Relaxed crystal structures

La4O (Pm-3m), relaxed in r2SCAN+rVV10:
{"group": "Pm-3m", "cell": {"a": 5.167}, "sites": [["La", "1a", 0, 0, 0], ["La", "3c", 0, 0.5, 0.5], ["O", "1b", 0.5, 0.5, 0.5]]}

RbNpO3 (Pm-3m), relaxed in r2SCAN+rVV10:
{"group": "Pm-3m", "cell": {"a": 4.295}, "sites": [["Rb", "1a", 0, 0, 0], ["Np", "1b", 0.5, 0.5, 0.5], ["O", "3c", 0, 0.5, 0.5]]}

BaPuO3 (Pm-3m), relaxed in r2SCAN+rVV10:
{"group": "Pm-3m", "cell": {"a": 4.378}, "sites": [["Ba", "1a", 0, 0, 0], ["Pu", "1b", 0.5, 0.5, 0.5], ["O", "3c", 0, 0.5, 0.5]]}

BaScO3 (Pm-3m), relaxed in r2SCAN+rVV10:
{"group": "Pm-3m", "cell": {"a": 4.163}, "sites": [["Ba", "1a", 0, 0, 0], ["Sc", "1b", 0.5, 0.5, 0.5], ["O", "3c", 0, 0.5, 0.5]]}

BaPaO3 (Pm-3m), relaxed in r2SCAN+rVV10:
{"group": "Pm-3m", "cell": {"a": 4.475}, "sites": [["Ba", "1a", 0, 0, 0], ["Pa", "1b", 0.5, 0.5, 0.5], ["O", "3c", 0, 0.5, 0.5]]}

BaScO3 (Pm-3m), relaxed in PBEsol:
{"group": "Pm-3m", "cell": {"a": 4.145}, "sites": [["Ba", "1a", 0, 0, 0], ["Sc", "1b", 0.5, 0.5, 0.5], ["O", "3c", 0, 0.5, 0.5]]}

BaNpO3 (Pm-3m), relaxed in r2SCAN+rVV10:
{"group": "Pm-3m", "cell": {"a": 4.418}, "sites": [["Ba", "1a", 0, 0, 0], ["Np", "1b", 0.5, 0.5, 0.5], ["O", "3c", 0, 0.5, 0.5]]}

SrFeO3 (Pm-3m), relaxed in r2SCAN+rVV10:
{"group": "Pm-3m", "cell": {"a": 3.817}, "sites": [["Sr", "1a", 0, 0, 0], ["Fe", "1b", 0.5, 0.5, 0.5], ["O", "3c", 0, 0.5, 0.5]]}

EuTiO3 (Pm-3m), relaxed in r2SCAN+rVV10:
{"group": "Pm-3m", "cell": {"a": 3.888}, "sites": [["Eu", "1a", 0, 0, 0], ["Ti", "1b", 0.5, 0.5, 0.5], ["O", "3c", 0, 0.5, 0.5]]}

AcMnO3 (Pm-3m), relaxed in r2SCAN+rVV10:
{"group": "Pm-3m", "cell": {"a": 3.95}, "sites": [["Mn", "1a", 0, 0, 0], ["Ac", "1b", 0.5, 0.5, 0.5], ["O", "3d", 0.5, 0, 0]]}

AcVO3 (Pm-3m), relaxed in r2SCAN+rVV10:
{"group": "Pm-3m", "cell": {"a": 3.949}, "sites": [["Ac", "1a", 0, 0, 0], ["V", "1b", 0.5, 0.5, 0.5], ["O", "3c", 0, 0.5, 0.5]]}

GdRh3B (Pm-3m), relaxed in r2SCAN+rVV10:
{"group": "Pm-3m", "cell": {"a": 4.178}, "sites": [["Gd", "1a", 0, 0, 0], ["Rh", "3c", 0, 0.5, 0.5], ["B", "1b", 0.5, 0.5, 0.5]]}
